Relaxed point defects in Fe3Al2Si3 (P-1)

Each is one defect in a periodic cell, named by the atoms that it adds and removes. Nearby atoms may have rearranged, and its site needn't be the most stable one. Unless it was free, the lattice is the bulk crystal's, which may come from another functional.

One interstitial Pd atom (Al20Fe30PdSi30, charge +2, atomic moments summing to 2.3 μB), loosely relaxed in r2SCAN:
81
Lattice="-7.0456 1.8907 -6.7594 -7.9404 -6.2 0.0763 -7.8177 4.2041 6.8513" pbc="T T T"
Al -9.435 -0.239 -6.386
Si -8.166 1.823 -6.009
Fe -10.449 1.565 -5.153
Fe -5.915 1.558 -5.192
Al -11.498 -0.845 -4.866
Si -13.514 -2.626 -4.357
Pd -14.869 -0.834 -4.003
Fe -11.399 -3.319 -3.913
Fe -16.037 -3.341 -3.833
Si -9.171 0.7 -3.577
Si -4.656 0.689 -3.609
Si -13.671 0.979 -3.393
Si -11.413 1.07 -3.114
Si -6.918 1.124 -3.111
Fe -12.521 -1.032 -2.654
Fe -8.077 -1.047 -2.75
Fe -17.255 -1.129 -2.642
Si -10.331 -1.904 -2.341
Si -5.807 -1.893 -2.316
Si -11.584 4.247 -2.24
Si -15.034 -2.134 -2.063
Al -12.642 -3.556 -1.799
Al -7.944 -3.475 -1.778
Al -9.252 2.605 -1.746
Al -13.748 2.772 -1.697
Fe -14.833 0.191 -1.51
Fe -10.228 0.241 -1.489
Fe -5.676 0.261 -1.532
Si -3.458 0.035 -0.722
Si -12.643 0.085 -0.679
Si -8.018 0.059 -0.703
Al -10.127 -4.079 -0.551
Si -17.165 -0.01 -0.62
Fe -9.221 -1.878 -0.363
Fe -13.82 -1.924 -0.265
Fe -4.673 -1.876 -0.341
Al -15.845 2.03 -0.251
Fe -14.981 4.25 -0.286
Fe -18.359 -1.942 -0.229
Al -11.274 2.03 -0.199
Al -6.689 2.041 -0.186
Al -11.562 -2.014 0.059
Al -6.974 -2.111 0.398
Fe -7.859 -4.356 0.484
Fe -12.3 -4.342 0.491
Al -16.075 -2.199 0.521
Fe -18.114 1.76 0.514
Fe -13.583 1.788 0.483
Fe -8.996 1.815 0.477
Al -12.689 3.988 0.467
Si -5.619 -0.103 0.807
Si -19.3 -0.178 0.901
Si -14.764 -0.153 0.881
Si -10.176 -0.135 0.868
Fe -7.923 -0.221 1.645
Al -9.807 -2.892 1.653
Fe -17.08 -0.362 1.709
Fe -12.526 -0.332 1.668
Al -10.216 3.383 1.931
Al -13.473 -2.729 1.965
Al -14.783 3.384 1.955
Si -7.843 1.902 2.431
Si -3.381 1.708 2.504
Si -16.94 1.789 2.47
Si -12.424 1.81 2.463
Fe -14.686 0.94 2.921
Fe -10.155 0.972 2.892
Fe -5.55 1.003 2.873
Si -15.841 -1.224 3.299
Si -11.297 -1.179 3.291
Si -18.128 -0.893 3.744
Si -13.571 -0.823 3.729
Si -9.017 -0.726 3.693
Fe -6.766 3.225 4.03
Fe -11.346 3.175 4.074
Si -9.081 2.318 4.507
Al -11.29 0.748 5.045
Fe -16.875 -1.734 5.341
Fe -12.338 -1.697 5.334
Si -14.671 -1.914 6.161
Al -13.36 0.129 6.572

One interstitial Pd atom (Al20Fe30PdSi30, charge +4, atomic moments summing to 2.3 μB), loosely relaxed in r2SCAN:
81
Lattice="-7.0456 1.8907 -6.7594 -7.9404 -6.2 0.0763 -7.8177 4.2041 6.8513" pbc="T T T"
Al -9.446 -0.219 -6.483
Si -8.075 1.717 -5.986
Fe -5.89 1.622 -5.157
Al -11.464 -0.787 -4.927
Si -13.613 -2.252 -4.536
Fe -11.4 -3.245 -3.956
Fe -16.129 -3.338 -3.948
Si -4.659 0.637 -3.613
Si -13.804 0.682 -3.571
Si -9.308 0.733 -3.569
Si -7.05 0.847 -3.272
Si -11.555 1.135 -3.095
Fe -8.12 -1.077 -2.784
Fe -12.626 -1.049 -2.76
Fe -17.262 -1.074 -2.684
Pd -13.776 -3.547 -2.59
Si -10.282 -1.779 -2.432
Si -11.598 4.235 -2.294
Si -15.149 -1.767 -2.235
Al -8.143 -3.54 -1.805
Al -13.757 2.633 -1.781
Al -9.238 2.662 -1.805
Fe -5.754 0.157 -1.553
Al -11.804 -3.337 -1.477
Fe -14.809 0.256 -1.488
Fe -10.281 0.258 -1.525
Si -3.505 0.075 -0.794
Si -17.176 0.003 -0.652
Si -12.559 -0.001 -0.67
Si -8.068 0.035 -0.729
Fe -4.679 -1.882 -0.392
Fe -18.366 -1.934 -0.265
Fe -13.752 -1.925 -0.33
Fe -9.325 -1.931 -0.332
Al -15.847 2.032 -0.284
Al -6.71 2.035 -0.309
Al -11.291 2.059 -0.277
Fe -14.952 4.234 -0.312
Al -10.055 -4.256 0.105
Al -6.993 -2.116 0.266
Fe -7.801 -4.358 0.431
Al -16.078 -2.197 0.431
Fe -9.01 1.801 0.428
Fe -4.462 1.803 0.447
Al -12.694 3.995 0.417
Fe -18.121 1.762 0.482
Fe -13.561 1.77 0.463
Al -11.486 -2.201 0.746
Si -10.224 -0.112 0.809
Si -5.659 -0.141 0.801
Si -19.31 -0.169 0.878
Si -14.763 -0.159 0.851
Fe -7.998 -0.333 1.61
Fe -3.439 -0.31 1.569
Fe -17.095 -0.375 1.682
Fe -12.562 -0.338 1.672
Al -13.683 -2.79 1.938
Al -14.783 3.261 1.876
Al -10.204 3.395 1.892
Al -8.968 -2.71 1.959
Si -16.943 1.778 2.406
Si -12.419 1.814 2.43
Si -7.874 1.823 2.4
Si -11.287 -4.362 2.501
Fe -5.602 0.984 2.825
Fe -14.726 0.912 2.901
Fe -10.152 0.967 2.858
Si -15.864 -1.257 3.279
Si -11.306 -1.177 3.273
Si -18.139 -0.878 3.734
Si -13.598 -0.84 3.72
Si -9.019 -0.752 3.692
Fe -6.807 3.184 4.022
Fe -11.336 3.153 4.053
Si -13.651 2.233 4.507
Si -9.066 2.318 4.474
Al -11.28 0.745 5.008
Fe -12.353 -1.704 5.307
Fe -16.904 -1.734 5.359
Si -14.663 -1.918 6.135
Al -13.357 0.131 6.497

One interstitial Pd atom (Al20Fe30PdSi30), loosely relaxed in r2SCAN:
81
Lattice="-7.0456 1.8907 -6.7594 -7.9404 -6.2 0.0763 -7.8177 4.2041 6.8513" pbc="T T T"
Al -9.408 -0.212 -6.475
Si -8.115 1.803 -5.991
Fe -5.898 1.564 -5.184
Fe -10.429 1.585 -5.15
Al -11.223 -0.89 -4.767
Si -13.748 -2.619 -4.202
Fe -11.436 -3.354 -3.871
Fe -16.01 -3.359 -3.843
Si -4.654 0.726 -3.579
Si -9.201 0.723 -3.542
Si -13.794 0.875 -3.371
Si -11.483 1.11 -3.114
Si -6.932 1.084 -3.125
Fe -17.195 -1.089 -2.697
Fe -8.079 -1.072 -2.723
Fe -12.623 -1.087 -2.641
Si -10.429 -1.957 -2.275
Si -11.54 4.248 -2.299
Si -14.947 -1.964 -2.215
Al -8.154 -3.639 -1.887
Al -9.208 2.681 -1.795
Al -12.59 -3.532 -1.719
Al -13.731 2.737 -1.711
Fe -14.833 0.195 -1.457
Fe -10.288 0.231 -1.515
Fe -5.717 0.208 -1.529
Si -12.597 -0.001 -0.656
Si -3.476 0.054 -0.749
Si -8.16 0.167 -0.731
Si -17.142 -0.009 -0.641
Al -7.01 -1.887 -0.484
Fe -9.302 -1.892 -0.35
Fe -4.607 -1.887 -0.395
Fe -18.354 -1.931 -0.251
Fe -13.802 -1.939 -0.252
Al -11.292 2.06 -0.31
Fe -14.962 4.235 -0.289
Al -10.111 -4.129 -0.22
Al -5.541 -4.071 -0.174
Al -15.824 2.016 -0.238
Al -6.708 2.037 -0.224
Fe -7.851 -4.394 0.396
Al -16.074 -2.18 0.448
Al -11.526 -2.176 0.446
Fe -4.439 1.796 0.431
Fe -18.085 1.746 0.528
Fe -13.549 1.777 0.474
Fe -9.037 1.838 0.456
Al -12.681 3.993 0.458
Si -10.216 -0.133 0.846
Si -19.312 -0.17 0.907
Si -14.755 -0.157 0.872
Si -5.639 -0.179 0.859
Pd -6.486 -2.454 1.628
Fe -8.008 -0.245 1.639
Fe -17.092 -0.384 1.709
Fe -12.539 -0.361 1.68
Al -8.969 -2.761 1.894
Al -14.78 3.36 1.949
Al -10.207 3.406 1.904
Al -13.58 -2.779 1.983
Si -12.341 1.796 2.371
Si -7.869 1.851 2.429
Si -11.21 -4.343 2.463
Si -16.939 1.749 2.503
Fe -14.698 0.914 2.894
Fe -10.148 0.948 2.894
Fe -5.568 1.002 2.876
Si -15.85 -1.31 3.247
Si -11.315 -1.234 3.27
Si -9.041 -0.853 3.667
Si -18.133 -0.895 3.754
Si -13.588 -0.818 3.756
Fe -11.336 3.167 4.042
Fe -6.78 3.203 4.038
Si -13.503 2.286 4.377
Si -9.073 2.292 4.501
Al -11.288 0.683 5.04
Fe -16.903 -1.756 5.336
Fe -12.33 -1.699 5.325
Si -14.655 -1.909 6.152

One interstitial Pd atom (Al20Fe30PdSi30, charge +1, atomic moments summing to 1.1 μB), loosely relaxed in r2SCAN:
81
Lattice="-7.0456 1.8907 -6.7594 -7.9404 -6.2 0.0763 -7.8177 4.2041 6.8513" pbc="T T T"
Al -9.458 -0.211 -6.471
Si -8.072 1.729 -5.981
Fe -5.886 1.607 -5.199
Al -11.489 -0.801 -4.927
Si -13.633 -2.275 -4.524
Fe -16.173 -3.336 -3.951
Fe -11.373 -3.244 -3.95
Si -13.817 0.694 -3.567
Si -4.673 0.672 -3.614
Si -9.317 0.757 -3.572
Si -7.06 0.86 -3.301
Si -11.565 1.111 -3.108
Fe -8.132 -1.063 -2.796
Fe -12.643 -1.035 -2.76
Fe -17.276 -1.053 -2.688
Pd -13.804 -3.553 -2.572
Si -10.3 -1.773 -2.437
Si -11.61 4.236 -2.298
Si -15.156 -1.763 -2.249
Al -8.155 -3.54 -1.805
Al -13.771 2.637 -1.782
Al -9.231 2.667 -1.816
Fe -5.772 0.145 -1.564
Al -11.815 -3.362 -1.505
Fe -14.817 0.263 -1.489
Fe -10.281 0.259 -1.528
Si -3.514 0.063 -0.788
Si -12.567 -0.006 -0.669
Si -8.068 0.033 -0.728
Si -17.192 0.001 -0.649
Fe -4.693 -1.889 -0.395
Fe -18.377 -1.936 -0.268
Fe -13.772 -1.909 -0.31
Fe -9.333 -1.928 -0.335
Al -15.862 2.035 -0.292
Al -6.717 2.045 -0.323
Al -11.299 2.061 -0.295
Fe -14.972 4.23 -0.318
Al -10.065 -4.262 0.104
Al -6.999 -2.117 0.27
Fe -7.803 -4.353 0.419
Al -16.084 -2.192 0.433
Fe -9.015 1.806 0.423
Fe -4.469 1.807 0.441
Al -12.702 3.997 0.415
Fe -18.128 1.768 0.466
Fe -13.568 1.777 0.46
Al -11.502 -2.191 0.714
Si -14.776 -0.15 0.848
Si -10.231 -0.104 0.8
Si -5.675 -0.13 0.783
Si -19.335 -0.16 0.889
Fe -8.014 -0.333 1.613
Fe -3.47 -0.317 1.566
Fe -17.104 -0.374 1.674
Fe -12.566 -0.325 1.672
Al -13.69 -2.796 1.935
Al -14.798 3.263 1.869
Al -10.216 3.394 1.885
Al -8.979 -2.725 1.958
Si -16.97 1.777 2.41
Si -12.426 1.821 2.426
Si -7.883 1.822 2.396
Si -11.296 -4.371 2.497
Fe -5.614 0.976 2.833
Fe -14.739 0.91 2.905
Fe -10.159 0.959 2.858
Si -15.877 -1.242 3.283
Si -11.318 -1.17 3.268
Si -18.15 -0.877 3.725
Si -13.605 -0.844 3.71
Si -9.034 -0.765 3.69
Fe -11.35 3.17 4.035
Fe -6.819 3.193 4.01
Si -13.663 2.233 4.501
Si -9.083 2.323 4.469
Al -11.288 0.754 5.003
Fe -16.917 -1.737 5.345
Fe -12.364 -1.706 5.298
Si -14.677 -1.922 6.133
Al -13.369 0.127 6.49

One interstitial Pd atom (Al20Fe30PdSi30, charge +3, atomic moments summing to 3.3 μB), loosely relaxed in r2SCAN:
81
Lattice="-7.0456 1.8907 -6.7594 -7.9404 -6.2 0.0763 -7.8177 4.2041 6.8513" pbc="T T T"
Al -9.457 -0.216 -6.481
Si -8.086 1.723 -5.995
Fe -5.899 1.622 -5.171
Al -11.478 -0.789 -4.93
Si -13.622 -2.252 -4.545
Fe -16.149 -3.333 -3.953
Fe -11.416 -3.254 -3.962
Si -13.814 0.691 -3.57
Si -9.317 0.739 -3.573
Si -4.673 0.651 -3.614
Si -7.061 0.842 -3.279
Si -11.563 1.129 -3.101
Fe -8.135 -1.078 -2.789
Fe -12.635 -1.042 -2.763
Fe -17.275 -1.068 -2.689
Pd -13.808 -3.545 -2.603
Si -10.305 -1.774 -2.429
Si -11.612 4.234 -2.297
Si -15.165 -1.76 -2.235
Al -8.159 -3.537 -1.808
Al -13.768 2.636 -1.783
Al -9.247 2.667 -1.808
Fe -5.768 0.145 -1.561
Al -11.824 -3.363 -1.493
Fe -14.821 0.259 -1.487
Fe -10.28 0.266 -1.531
Si -3.518 0.069 -0.792
Si -17.188 0.002 -0.653
Si -12.569 0.001 -0.671
Si -8.069 0.036 -0.727
Fe -4.689 -1.886 -0.392
Fe -18.377 -1.934 -0.267
Fe -13.765 -1.917 -0.329
Fe -9.332 -1.925 -0.337
Al -15.86 2.035 -0.29
Al -6.715 2.041 -0.322
Al -11.3 2.061 -0.285
Fe -14.965 4.235 -0.315
Al -10.07 -4.253 0.101
Al -7 -2.113 0.263
Fe -7.815 -4.355 0.425
Al -16.086 -2.197 0.437
Fe -9.017 1.804 0.424
Fe -4.471 1.809 0.445
Al -12.705 3.996 0.417
Fe -18.131 1.765 0.476
Fe -13.571 1.776 0.461
Al -11.499 -2.192 0.72
Si -14.774 -0.154 0.848
Si -10.232 -0.105 0.802
Si -5.67 -0.131 0.786
Si -19.321 -0.167 0.87
Fe -8.011 -0.333 1.612
Fe -3.45 -0.306 1.566
Fe -17.106 -0.373 1.678
Fe -12.57 -0.331 1.668
Al -13.689 -2.794 1.934
Al -14.797 3.258 1.872
Al -10.215 3.392 1.888
Al -8.981 -2.704 1.954
Si -16.962 1.779 2.408
Si -12.425 1.819 2.426
Si -7.882 1.822 2.396
Si -11.302 -4.356 2.498
Fe -5.613 0.977 2.826
Fe -14.738 0.911 2.9
Fe -10.16 0.965 2.856
Si -15.875 -1.25 3.278
Si -11.316 -1.173 3.267
Si -18.151 -0.885 3.724
Si -13.606 -0.843 3.71
Si -9.03 -0.751 3.691
Fe -11.347 3.162 4.044
Fe -6.819 3.19 4.015
Si -13.66 2.226 4.504
Si -9.079 2.322 4.47
Al -11.289 0.749 5.002
Fe -12.364 -1.704 5.3
Fe -16.916 -1.731 5.351
Si -14.675 -1.917 6.129
Al -13.368 0.13 6.493
